Relaxed surfaces of SIn2 (P-3m1)

Miller indices refer to the conventional cell with roughly a = 4.0 Å, c = 6.1 Å. A slab's termination, or an adsorbate's site, needn't be the most stable one. Unless it was free, the lattice is the bulk crystal's, which may come from another functional.

A (0001) slab (6 In and 3 S atoms), relaxed in r2SCAN:
9
Lattice="3.9991 0 0 -1.9996 3.4634 0 0 0 28.6728" pbc="T T F"
In 2 1.154 7.129
S 0 0 8.883
In 0 2.309 10.501
In 2 1.154 12.69
S 0 0 14.336
In 0 2.309 15.982
In 2 1.154 18.172
S 0 0 19.789
In 0 2.309 21.544
